Relaxed structures from a DFT study of Gd in place of Hf paired with a vacancy of O at the 180° domain wall on (010) in polar orthorhombic (Pca21) Hf0.5Zr0.5O2

They can include metastable forms and reference structures, such as a clean host or a free molecule. Learned potentials proposed many of the starting structures, and made any amorphous part.

The defect with the wall at one place (GdHf35O143Zr36, charge +1), relaxed in r2SCAN+rVV10:
215
Lattice="5.0629 5.2509 0 -5.0629 5.2509 0 -0.0001 0.0004 45.5355" pbc="T T T"
O -1.248 4.094 0.02
O 3.815 4.094 0.019
O -3.783 6.318 0.029
O 1.28 6.318 0.029
Hf 0.062 2.56 1.219
Zr -2.422 5.345 1.247
Zr 2.641 5.346 1.247
Hf 0.062 7.811 1.22
O 1.788 1.96 2.241
O 1.788 7.211 2.241
O -0.741 0.821 2.284
O -0.741 6.072 2.284
O -0.828 3.482 2.794
O -3.361 4.548 2.846
O 1.702 4.548 2.846
O -0.828 8.733 2.794
Zr -2.54 2.806 3.887
Zr 2.523 2.806 3.887
Hf -0.01 5.141 3.907
Hf -0.01 10.392 3.907
O -1.252 1.466 4.899
O -3.799 6.489 4.896
O 1.264 6.489 4.896
O -1.252 6.717 4.899
O 1.266 3.871 5.255
O -1.249 4.082 5.254
O 3.814 4.082 5.254
O 1.266 9.122 5.255
Hf 0.002 2.506 6.247
Hf 0.002 7.757 6.247
Zr -2.528 5.446 6.253
Zr 2.535 5.446 6.253
O 1.809 1.983 7.24
O 1.809 7.234 7.24
O -0.713 0.77 7.266
O -0.713 6.021 7.267
O -0.708 3.393 7.929
O -0.708 8.644 7.929
O -3.25 4.612 7.955
O 1.813 4.612 7.955
Zr -2.529 2.824 8.925
Zr 2.534 2.824 8.925
Hf 0.002 5.133 8.933
Hf 0.002 10.384 8.933
O -1.259 1.461 9.944
O -3.807 6.5 9.942
O 1.256 6.5 9.942
O -1.259 6.712 9.944
O 1.266 3.863 10.299
O -1.25 4.101 10.295
O 3.812 4.101 10.295
O 1.266 9.114 10.299
Hf -0.019 2.524 11.274
Zr -2.548 5.437 11.293
Zr 2.515 5.437 11.293
Hf -0.019 7.775 11.274
O 1.672 1.917 12.36
O -0.859 6.131 12.413
O 4.204 6.131 12.413
O 1.672 7.168 12.36
O -0.751 3.462 12.904
O -3.286 4.587 12.947
O 1.777 4.587 12.947
O -0.751 8.712 12.905
Zr -2.43 2.733 13.929
Zr 2.634 2.733 13.93
Hf -5.004 5.2 13.958
Hf 0.059 5.2 13.958
O -1.282 1.488 15.191
O 1.281 3.708 15.166
O -1.235 4.192 15.2
O 3.828 4.193 15.199
O -3.835 6.414 15.217
O 1.228 6.414 15.217
O -1.282 6.739 15.192
O 1.282 8.959 15.166
Hf -0.048 2.714 16.368
Zr -2.614 5.167 16.387
Zr 2.449 5.167 16.387
Hf -0.047 7.965 16.37
O -1.785 3.308 17.415
O -1.786 8.557 17.414
O 0.738 9.721 17.45
O 0.741 4.467 17.453
O 0.779 1.82 18.001
O -1.751 5.956 18.048
O 3.314 5.959 18.045
O 0.779 7.072 18.001
Zr -2.545 7.721 19.038
Zr 2.523 7.721 19.04
Hf -0.007 0.142 19.057
Hf -0.009 5.385 19.059
O 1.239 3.814 20.076
O -1.273 4.031 20.077
O 3.785 4.033 20.069
O 1.242 9.079 20.069
O -1.297 1.405 20.44
O 1.216 6.457 20.439
O -1.301 6.656 20.445
O -3.849 6.457 20.453
Hf -0.027 2.773 21.41
Zr -2.563 5.086 21.404
Zr 2.5 5.084 21.395
Hf -0.035 8.043 21.379
O -1.861 3.288 22.4
O 0.647 4.528 22.415
O -1.855 8.541 22.419
O 0.644 9.786 22.423
O 3.194 5.889 23.133
O 0.647 7.157 23.102
O 0.648 1.91 23.172
O -1.89 5.913 23.157
Hf -0.036 0.155 24.11
Hf -0.028 5.45 24.067
Zr -2.557 7.715 24.098
Zr 2.464 7.69 24.053
O 1.226 3.906 25.042
O 1.245 9.118 25.035
O -1.281 4.02 25.053
O 3.776 4.02 25.141
O -1.333 1.405 25.44
O 1.2 6.462 25.509
O -1.309 6.66 25.488
O 1.182 1.299 25.636
Hf -0.119 2.881 26.253
Zr -2.549 5.083 26.475
Zr 2.506 5.065 26.476
Hf -0.005 8.032 26.456
O -4.274 4.48 27.375
O -1.747 3.344 27.484
O 0.749 4.284 27.547
O -1.735 8.617 27.579
O 3.218 6.04 28.081
O -1.947 5.974 28.21
O 0.637 7.086 28.164
Gd 5.018 5.243 29.214
Hf -0.01 5.342 29.199
Zr 2.507 7.674 29.198
Zr -2.38 7.733 29.333
O 1.223 3.776 30.129
O -1.289 4.014 30.171
O 3.751 3.926 30.337
O 1.278 8.932 30.296
O 1.251 6.352 30.52
O -3.753 6.525 30.474
O -1.32 1.415 30.595
O -1.205 6.585 30.598
Hf -0.009 2.74 31.56
Zr -2.544 5.041 31.594
Zr 2.497 5.066 31.645
Hf 0.019 7.958 31.651
O -1.806 3.281 32.564
O 0.698 4.479 32.561
O -1.804 8.504 32.602
O 0.699 9.75 32.569
O 0.729 1.84 33.218
O -1.781 5.888 33.264
O 3.274 5.893 33.288
O 0.777 7.067 33.254
Hf 0.022 0.117 34.293
Hf 0.018 5.356 34.3
Zr -2.518 7.661 34.289
Zr 2.573 7.676 34.296
O 1.259 3.796 35.233
O -1.251 3.987 35.249
O 3.813 3.988 35.248
O 1.265 9.045 35.231
O -1.228 1.358 35.633
O -3.785 6.423 35.626
O 1.284 6.426 35.632
O -1.231 6.601 35.624
Hf 0.021 2.745 36.634
Zr -2.517 5.041 36.641
Zr 2.551 5.041 36.637
Hf 0.019 7.994 36.624
O -1.807 3.249 37.588
O 0.716 4.485 37.614
O -1.81 8.496 37.585
O 0.715 9.734 37.612
O 0.724 1.851 38.292
O -1.799 5.881 38.318
O 3.265 5.881 38.317
O 0.72 7.106 38.292
Hf 0.018 0.112 39.319
Hf 0.019 5.365 39.319
Zr -2.514 7.674 39.315
Zr 2.547 7.673 39.314
O 1.265 3.789 40.291
O -1.251 3.996 40.29
O 3.812 3.996 40.291
O 1.264 9.04 40.292
O -1.237 1.376 40.655
O -3.784 6.407 40.653
O 1.279 6.408 40.654
O -1.237 6.627 40.656
Hf 0.03 2.729 41.657
Zr -2.502 5.062 41.677
Zr 2.561 5.062 41.677
Hf 0.031 7.981 41.657
O -1.698 3.309 42.694
O -4.231 4.402 42.743
O 0.831 4.402 42.742
O -1.697 8.56 42.694
O 0.767 1.805 43.272
O -1.761 5.904 43.313
O 3.301 5.905 43.313
O 0.767 7.056 43.273
Hf -0.029 0.06 44.346
Hf -0.029 5.311 44.346
Zr -2.604 7.772 44.323
Zr 2.459 7.772 44.323
O -1.234 1.548 45.524
O 1.261 3.773 45.519
O -1.234 6.799 45.524
O 1.261 9.024 45.52

The defect with the wall at one place (GdHf35O143Zr36, charge +1), relaxed in r2SCAN+rVV10:
215
Lattice="5.0629 5.2509 0 -5.0629 5.2509 0 -0.0001 0.0004 45.5355" pbc="T T T"
O 1.199 3.752 -0.002
O -1.312 4.083 0.015
O 3.751 4.083 0.016
O -3.921 6.301 -0.002
O 1.14 6.3 -0.003
O 1.199 9.004 -0.003
Hf -0.048 2.53 1.163
Zr -2.543 5.322 1.181
Zr 2.518 5.324 1.183
Hf -0.044 7.781 1.166
O 1.675 1.921 2.223
O 1.687 7.181 2.215
O -0.846 6.031 2.258
O 4.221 6.027 2.253
O -0.882 3.421 2.793
O -3.413 4.531 2.844
O 1.647 4.529 2.842
O -0.879 8.674 2.797
Zr -2.617 2.771 3.836
Zr 2.443 2.769 3.83
Hf -0.083 10.362 3.85
Hf -0.092 5.103 3.852
O -1.342 1.423 4.878
O -3.881 6.452 4.896
O 1.169 6.456 4.865
O -1.352 6.677 4.883
O 1.206 3.823 5.248
O -1.316 4.05 5.233
O 3.752 4.044 5.229
O 1.205 9.086 5.251
Hf -0.074 2.457 6.208
Zr -2.603 5.402 6.211
Zr 2.466 5.396 6.186
Hf -0.087 7.727 6.181
O -0.781 5.998 7.237
O 4.284 5.961 7.235
O 1.712 7.181 7.189
O 1.701 1.918 7.3
O -0.79 3.362 7.877
O 1.768 4.571 7.936
O -0.748 8.614 7.923
O -3.296 4.61 7.978
Zr -2.641 2.755 8.833
Hf -0.026 5.094 8.845
Zr 2.502 2.794 8.922
Hf -0.055 10.344 8.916
O -1.338 1.411 9.792
O 1.202 6.435 9.916
O -1.314 6.638 9.9
O -1.306 3.993 10.2
O -3.847 6.489 10.22
O 1.209 3.795 10.315
O 3.759 4.052 10.274
O 1.215 9.047 10.275
Hf -0.221 2.503 11.154
Zr -2.489 5.259 11.207
Zr 2.469 5.407 11.294
Hf -0.061 7.699 11.283
O 4.243 6.067 12.153
O -0.801 5.967 12.277
O 1.733 7.198 12.3
O -0.703 3.345 12.934
O -0.901 8.54 12.897
O 1.752 4.442 12.968
O -3.155 4.668 12.955
Zr -2.547 2.837 14.021
Hf -0.019 5.136 14.008
Gd -0.049 10.428 13.996
Zr 2.587 2.926 14.243
O 1.334 1.412 14.961
O 1.275 6.515 14.96
O -1.203 6.696 14.997
O -1.307 1.553 15.084
O -1.258 4.114 15.324
O 1.224 3.999 15.442
O 1.3 9.123 15.417
O 3.741 3.991 15.512
Hf 0 2.545 16.4
Zr -2.524 5.471 16.388
Zr 2.514 5.518 16.437
Hf 0.026 7.747 16.415
O 1.846 2.021 17.336
O -0.654 0.757 17.354
O -0.683 6.001 17.369
O 1.825 7.252 17.379
O -0.715 3.409 18.059
O -3.229 4.639 18.088
O 1.834 4.635 18.115
O -0.667 8.629 18.095
Zr 2.528 2.841 19.087
Zr -2.546 2.858 19.11
Hf -0.01 5.141 19.102
Hf -0.007 10.39 19.087
O -1.26 1.457 20.031
O -3.804 6.532 20.035
O 1.254 6.534 20.045
O -1.259 6.701 20.043
O 1.24 3.904 20.439
O -1.274 4.079 20.438
O 3.789 4.08 20.438
O 1.243 9.166 20.444
Hf -0.015 2.51 21.424
Zr -2.547 5.473 21.438
Zr 2.518 5.466 21.433
Hf -0.017 7.765 21.427
O -0.708 0.769 22.409
O 1.811 2.008 22.386
O -0.71 6.023 22.414
O 1.814 7.261 22.385
O -0.716 3.398 23.095
O -3.258 4.63 23.125
O 1.805 4.63 23.122
O -0.716 8.649 23.098
Zr -2.551 2.835 24.111
Zr 2.512 2.836 24.113
Hf -0.021 5.14 24.115
Hf -0.021 10.392 24.116
O -1.272 1.464 25.091
O -3.82 6.513 25.091
O 1.242 6.512 25.091
O -1.273 6.715 25.092
O 1.232 3.879 25.458
O -1.284 4.099 25.455
O 3.778 4.099 25.456
O 1.231 9.13 25.458
Hf -0.042 2.526 26.453
Zr -2.571 5.443 26.473
Zr 2.491 5.444 26.474
Hf -0.042 7.777 26.453
O 1.681 1.944 27.494
O -0.847 6.106 27.544
O 4.216 6.107 27.544
O 1.682 7.195 27.494
O -0.782 3.449 28.073
O -3.315 4.603 28.114
O 1.747 4.603 28.114
O -0.782 8.7 28.073
Zr -2.477 2.735 29.118
Zr 2.586 2.734 29.118
Hf 0.01 5.193 29.142
Hf 0.01 10.444 29.142
O -1.289 1.479 30.322
O 1.215 3.705 30.324
O -1.289 6.73 30.322
O 1.215 8.956 30.324
O -1.298 4.186 30.365
O 3.765 4.186 30.365
O -3.844 6.411 30.359
O 1.219 6.411 30.359
Hf -0.089 2.694 31.55
Hf -0.089 7.946 31.55
Zr -2.667 5.156 31.576
Zr 2.396 5.156 31.576
O -1.82 3.289 32.576
O 0.709 4.435 32.618
O -1.82 8.541 32.576
O 0.709 9.686 32.619
O 0.782 1.775 33.136
O 0.782 7.026 33.136
O -1.747 5.951 33.186
O 3.316 5.951 33.186
Hf -0.033 0.11 34.239
Hf -0.033 5.361 34.239
Zr -2.566 7.697 34.217
Zr 2.497 7.697 34.217
O 1.207 3.785 35.235
O -1.308 4.013 35.232
O 3.755 4.013 35.232
O 1.207 9.036 35.235
O -1.314 1.38 35.592
O -3.862 6.42 35.591
O 1.201 6.42 35.591
O -1.314 6.631 35.592
Hf -0.051 2.744 36.578
Zr -2.585 5.055 36.583
Zr 2.478 5.055 36.583
Hf -0.051 7.995 36.578
O -1.86 3.268 37.577
O 0.662 4.479 37.604
O -1.861 8.518 37.577
O 0.662 9.73 37.604
O 0.648 1.856 38.266
O -1.873 5.889 38.291
O 3.19 5.889 38.291
O 0.648 7.107 38.266
Hf -0.065 0.115 39.264
Hf -0.065 5.366 39.264
Zr -2.598 7.677 39.255
Zr 2.465 7.677 39.255
O 1.194 3.787 40.282
O -1.321 4 40.279
O 3.742 4 40.279
O 1.194 9.038 40.282
O -1.335 1.387 40.634
O -3.881 6.397 40.631
O 1.182 6.397 40.631
O -1.336 6.638 40.634
Hf -0.051 2.724 41.607
Zr -2.585 5.061 41.623
Zr 2.478 5.061 41.623
Hf -0.052 7.975 41.606
O -1.736 3.337 42.703
O -1.736 8.588 42.703
O 0.797 4.359 42.757
O 0.797 9.61 42.757
O 0.671 1.78 43.238
O 0.671 7.031 43.237
O -1.855 5.917 43.279
O 3.207 5.917 43.278
Zr 2.344 2.516 44.258
Hf -0.146 5.294 44.286
Hf 4.917 5.294 44.286
Zr 2.343 7.767 44.257
O -1.377 1.536 45.501
O -1.377 6.787 45.505

The defect with the wall at one place (GdHf35O143Zr36, charge +1), relaxed in r2SCAN+rVV10:
215
Lattice="5.0629 5.2509 0 -5.0629 5.2509 0 -0.0001 0.0004 45.5355" pbc="T T T"
O -1.254 4.101 0.018
O 3.809 4.101 0.018
O -3.816 6.325 0.017
O 1.247 6.325 0.017
Hf 0.039 2.565 1.196
Zr -2.447 5.353 1.22
Zr 2.616 5.353 1.22
Hf 0.039 7.816 1.196
O 1.768 1.969 2.229
O 1.768 7.219 2.229
O -0.761 0.823 2.27
O -0.761 6.074 2.27
O -0.829 3.478 2.793
O -3.363 4.563 2.842
O 1.7 4.563 2.842
O -0.829 8.729 2.793
Zr -2.552 2.812 3.864
Zr 2.511 2.812 3.864
Hf -0.022 5.147 3.885
Hf -0.023 10.398 3.885
O -1.27 1.47 4.889
O -3.817 6.497 4.886
O 1.246 6.497 4.886
O -1.27 6.721 4.889
O 1.258 3.876 5.246
O -1.257 4.089 5.245
O 3.806 4.089 5.246
O 1.258 9.127 5.246
Hf -0.012 2.513 6.225
Zr -2.541 5.451 6.229
Zr 2.522 5.451 6.229
Hf -0.012 7.765 6.225
O 1.792 1.986 7.232
O 1.792 7.237 7.231
O -0.73 0.781 7.259
O -0.731 6.032 7.26
O -0.715 3.398 7.919
O -3.258 4.62 7.945
O 1.806 4.62 7.945
O -0.715 8.649 7.92
Zr -2.535 2.831 8.901
Zr 2.529 2.83 8.902
Hf -0.004 5.141 8.91
Hf -0.005 10.392 8.911
O -1.27 1.47 9.938
O -3.817 6.505 9.937
O 1.244 6.505 9.935
O -1.27 6.721 9.942
O 1.265 3.864 10.288
O -1.253 4.115 10.281
O 3.81 4.115 10.283
O 1.265 9.116 10.288
Hf -0.029 2.533 11.252
Zr -2.555 5.442 11.274
Zr 2.507 5.444 11.273
Hf -0.026 7.785 11.255
O 1.63 1.904 12.372
O -0.899 6.166 12.43
O 4.167 6.16 12.423
O 1.64 7.16 12.362
O -0.766 3.486 12.876
O -3.296 4.589 12.931
O 1.766 4.583 12.928
O -0.76 8.738 12.884
Zr -2.421 2.734 13.901
Hf -5 5.217 13.936
Hf 0.059 5.205 13.934
Zr -2.421 7.985 13.895
O 1.292 3.697 15.149
O 1.293 8.963 15.149
O -1.295 1.497 15.186
O -1.22 4.192 15.186
O 3.837 4.198 15.184
O -3.857 6.41 15.241
O 1.211 6.418 15.207
O -1.304 6.747 15.197
Hf -0.056 7.986 16.333
Hf -0.04 2.712 16.362
Zr -2.609 5.163 16.369
Zr 2.446 5.17 16.355
O -1.794 3.306 17.391
O 0.718 4.485 17.414
O -1.787 8.561 17.42
O 0.719 9.745 17.429
O 3.305 5.939 18.016
O 0.759 7.083 17.975
O 0.753 1.85 18.063
O -1.786 5.957 18.055
Hf -0.002 5.43 19.015
Zr -2.534 7.737 19.043
Zr 2.486 7.716 18.989
Hf -0.012 0.143 19.062
O 1.236 3.881 20.019
O -1.265 4.042 20.031
O 1.255 9.095 20.01
O 3.788 4.048 20.12
O -1.328 1.428 20.365
O 1.208 6.446 20.448
O -1.301 6.678 20.43
O 1.181 1.277 20.59
Hf -0.113 2.871 21.223
Zr -2.536 5.089 21.435
Zr 2.513 5.076 21.439
Hf 0.009 8.028 21.418
O -4.232 4.456 22.358
O -1.716 3.365 22.461
O 0.788 4.263 22.526
O -1.693 8.635 22.563
O 3.277 6.073 23.007
O 0.678 7.057 23.103
O -1.92 5.989 23.162
Gd 5.02 5.231 24.171
Hf -0.008 5.334 24.154
Zr 2.517 7.676 24.152
Zr -2.38 7.739 24.293
O 1.222 3.771 25.102
O -1.289 4.016 25.137
O 3.748 3.928 25.305
O 1.28 8.922 25.259
O -3.753 6.518 25.429
O 1.251 6.344 25.475
O -1.323 1.412 25.552
O -1.204 6.588 25.555
Hf -0.011 2.735 26.522
Zr -2.546 5.04 26.554
Zr 2.493 5.065 26.607
Hf 0.019 7.954 26.612
O -1.805 3.278 27.526
O 0.697 4.475 27.527
O 0.699 9.747 27.531
O -1.803 8.502 27.568
O 0.73 1.836 28.18
O -1.78 5.886 28.225
O 0.779 7.063 28.214
O 3.275 5.891 28.251
Zr -2.52 7.659 29.25
Hf 0.021 0.115 29.253
Hf 0.017 5.355 29.26
Zr 2.572 7.673 29.256
O 1.259 3.795 30.195
O -1.252 3.984 30.21
O 3.812 3.985 30.209
O 1.264 9.044 30.191
O -1.231 1.354 30.597
O -3.788 6.422 30.59
O 1.281 6.426 30.596
O -1.234 6.597 30.588
Hf 0.017 2.745 31.593
Zr -2.521 5.037 31.6
Zr 2.547 5.037 31.596
Hf 0.015 7.994 31.583
O -1.821 3.241 32.541
O -1.823 8.488 32.539
O 0.702 4.49 32.568
O 0.701 9.739 32.566
O 0.714 1.855 33.26
O -1.808 5.874 33.286
O 3.256 5.875 33.285
O 0.71 7.11 33.261
Hf 0.022 0.118 34.28
Hf 0.022 5.371 34.28
Zr -2.51 7.665 34.275
Zr 2.55 7.664 34.275
O 1.27 3.803 35.23
O -1.247 3.979 35.228
O 3.816 3.979 35.229
O 1.269 9.054 35.231
O -1.237 1.351 35.628
O -3.784 6.43 35.627
O 1.279 6.431 35.627
O -1.236 6.602 35.629
Hf 0.019 2.747 36.607
Zr -2.513 5.04 36.616
Zr 2.55 5.04 36.617
Hf 0.019 7.998 36.608
O -1.81 3.252 37.576
O 0.71 4.488 37.603
O -1.81 8.503 37.577
O 0.71 9.739 37.603
O 0.707 1.861 38.286
O -1.814 5.881 38.312
O 3.249 5.881 38.312
O 0.707 7.112 38.286
Hf 0.008 0.118 39.297
Hf 0.008 5.369 39.297
Zr -2.526 7.675 39.292
Zr 2.537 7.675 39.292
O 1.259 3.794 40.284
O -1.256 3.999 40.282
O 3.807 3.999 40.282
O 1.259 9.045 40.284
O -1.252 1.381 40.647
O -3.8 6.41 40.645
O 1.263 6.41 40.645
O -1.253 6.632 40.647
Hf 0.02 2.734 41.635
Hf 0.02 7.985 41.635
Zr -2.513 5.065 41.655
Zr 2.55 5.065 41.655
O -1.697 3.321 42.69
O -4.231 4.396 42.741
O 0.832 4.396 42.741
O -1.697 8.572 42.69
O 0.748 1.805 43.259
O -1.781 5.911 43.301
O 3.282 5.911 43.301
O 0.748 7.056 43.259
Hf -0.051 0.064 44.323
Zr 2.434 2.527 44.297
Hf -0.051 5.315 44.323
Zr 2.434 7.778 44.297
O -1.267 1.555 45.511
O 1.255 3.78 45.517
O -1.267 6.806 45.511
O 1.255 9.031 45.517

The defect with the wall at one place (GdHf35O143Zr36, charge +1), relaxed in r2SCAN+rVV10:
215
Lattice="5.0629 5.2509 0 -5.0629 5.2509 0 -0.0001 0.0004 45.5355" pbc="T T T"
O -1.27 4.111 0.016
O 3.793 4.111 0.016
O -3.828 6.337 0.017
O 1.235 6.337 0.017
Hf 0.033 2.57 1.2
Zr -2.459 5.363 1.223
Zr 2.604 5.363 1.223
Hf 0.033 7.821 1.2
O 1.766 1.975 2.231
O 1.766 7.226 2.231
O -0.762 0.822 2.27
O -0.762 6.073 2.27
O -0.825 3.479 2.8
O -3.358 4.566 2.848
O 1.704 4.566 2.848
O -0.825 8.73 2.8
Zr -2.548 2.815 3.87
Zr 2.515 2.815 3.87
Hf -0.019 5.149 3.889
Hf -0.019 10.4 3.889
O -1.26 1.47 4.89
O -3.807 6.499 4.887
O 1.256 6.499 4.887
O -1.26 6.721 4.891
O 1.266 3.881 5.253
O -1.248 4.086 5.252
O 3.814 4.086 5.252
O 1.266 9.132 5.252
Hf 0.004 2.51 6.229
Zr -2.527 5.455 6.234
Zr 2.536 5.455 6.233
Hf 0.004 7.761 6.228
O 1.827 1.996 7.224
O 1.826 7.247 7.224
O -0.693 0.767 7.25
O -0.695 6.019 7.252
O -0.685 3.39 7.932
O -0.685 8.64 7.933
O -3.227 4.625 7.958
O 1.837 4.625 7.959
Zr -2.519 2.835 8.91
Zr 2.545 2.834 8.91
Hf 0.013 5.131 8.919
Hf 0.011 10.381 8.919
O -1.247 1.446 9.909
O -3.792 6.522 9.909
O 1.269 6.521 9.912
O -1.246 6.698 9.917
O 1.286 3.893 10.307
O -1.231 4.077 10.303
O 3.833 4.072 10.308
O 1.286 9.146 10.307
Hf 0.015 2.504 11.246
Zr -2.514 5.461 11.252
Zr 2.551 5.459 11.257
Hf 0.02 7.758 11.253
O -0.67 0.764 12.279
O 1.833 1.989 12.265
O -0.689 6.03 12.296
O 1.849 7.247 12.255
O -0.657 3.389 12.956
O -3.198 4.631 12.995
O 1.873 4.622 12.993
O -0.64 8.634 12.979
Zr -2.487 2.849 13.929
Zr 2.581 2.823 13.934
Hf 0.045 5.128 13.938
Hf 0.055 10.395 13.942
O -1.218 1.464 14.93
O 1.287 6.524 14.944
O -3.75 6.501 14.994
O -1.225 6.703 14.998
O 1.323 3.864 15.324
O -1.203 4.116 15.31
O 3.872 4.087 15.32
O -3.732 3.89 15.364
Hf 0.028 2.503 16.282
Zr -2.488 5.439 16.348
Zr 2.59 5.449 16.268
Hf 0.04 7.776 16.256
O -0.73 0.813 17.339
O 1.756 7.192 17.313
O 1.703 1.937 17.449
O -0.804 6.21 17.504
O -0.751 3.517 17.852
O 1.865 4.592 17.947
O -0.606 8.769 17.958
O -3.178 4.699 18.107
Zr -2.432 2.749 18.892
Hf 0.137 5.101 18.95
Zr -2.254 8.036 18.886
Hf -4.984 5.211 19.056
O -1.065 1.567 19.829
O 1.273 3.552 20.134
O 1.374 6.276 20.167
O 1.273 8.873 20.208
O -1.168 4.09 20.282
O 3.817 4.191 20.296
O -1.313 6.7 20.264
O -4.051 6.131 20.961
Hf -0.134 2.578 21.374
Hf 0.061 7.785 21.427
Zr -2.478 5.012 21.538
Zr 2.362 4.944 21.561
O 1.366 3.458 22.628
O 3.568 6.396 22.587
O 0.801 6.279 22.673
O -1.208 8.763 22.747
O 1.371 9.008 22.705
O -1.137 3.72 22.823
O -1.996 6.166 23.116
Gd -0.067 10.414 23.989
Zr 2.508 7.822 24.121
Zr 2.511 2.634 24.208
Hf -0.234 5.305 24.198
O 1.033 3.825 25.154
O 3.602 4.047 25.267
O -1.492 4.058 25.259
O 1.215 6.408 25.296
O 1.158 8.93 25.284
O -1.344 1.438 25.415
O -3.816 6.529 25.361
O -1.258 6.623 25.493
Hf -0.132 2.734 26.533
Zr -2.722 5.123 26.586
Zr 2.364 5.15 26.564
Hf -0.118 7.989 26.595
O 3.161 3.303 27.539
O 0.62 4.498 27.534
O -1.88 3.311 27.561
O 0.6 9.756 27.558
O 0.696 1.831 28.139
O 0.723 7.065 28.142
O -1.842 5.941 28.207
O 3.228 5.949 28.194
Hf -0.074 5.379 29.243
Zr -2.603 7.704 29.233
Zr 2.476 7.708 29.243
Hf -0.077 0.148 29.257
O 1.164 3.817 30.191
O -1.344 4.026 30.213
O 3.714 4.027 30.202
O 1.167 9.068 30.189
O -1.324 1.391 30.581
O 1.186 6.447 30.571
O -3.877 6.455 30.577
O -1.324 6.643 30.574
Hf -0.071 2.775 31.59
Zr -2.608 5.074 31.595
Zr 2.454 5.072 31.594
Hf -0.073 8.022 31.581
O -1.9 3.276 32.54
O -1.901 8.525 32.536
O 0.624 4.517 32.566
O 0.622 9.769 32.561
O 0.643 7.135 33.248
O 0.644 1.884 33.252
O -1.876 5.907 33.276
O 3.186 5.907 33.276
Hf -0.049 0.147 34.276
Hf -0.049 5.4 34.278
Zr -2.58 7.695 34.271
Zr 2.482 7.694 34.271
O 1.202 3.831 35.228
O -1.314 4.009 35.227
O 3.749 4.008 35.226
O 1.202 9.081 35.227
O -1.303 1.381 35.623
O -3.849 6.456 35.622
O 1.213 6.457 35.622
O -1.302 6.633 35.623
Hf -0.043 2.772 36.607
Zr -2.575 5.069 36.616
Zr 2.488 5.069 36.616
Hf -0.043 8.024 36.608
O -1.867 3.279 37.575
O 0.655 4.512 37.602
O -1.867 8.53 37.575
O 0.655 9.763 37.601
O 0.658 1.886 38.283
O -1.862 5.906 38.309
O 3.201 5.906 38.31
O 0.658 7.137 38.283
Hf -0.039 0.143 39.298
Hf -0.038 5.394 39.298
Zr -2.571 7.699 39.292
Zr 2.492 7.699 39.292
O 1.216 3.817 40.283
O -1.298 4.022 40.282
O 3.764 4.022 40.282
O 1.216 9.068 40.283
O -1.294 1.405 40.647
O -3.84 6.432 40.643
O 1.223 6.431 40.643
O -1.294 6.656 40.646
Hf -0.016 2.753 41.638
Hf -0.016 8.005 41.638
Zr -2.55 5.088 41.657
Zr 2.513 5.088 41.657
O -1.733 3.341 42.689
O 0.796 4.419 42.738
O -1.733 8.592 42.689
O 0.796 9.67 42.738
O 0.723 1.828 43.261
O -1.804 5.929 43.301
O 3.258 5.929 43.301
O 0.723 7.079 43.261
Hf -0.073 0.082 44.326
Zr 2.417 2.541 44.302
Hf -0.073 5.333 44.326
Zr 2.417 7.792 44.302
O -1.281 1.567 45.516
O 1.24 3.793 45.522
O -1.281 6.818 45.516
O 1.24 9.044 45.522
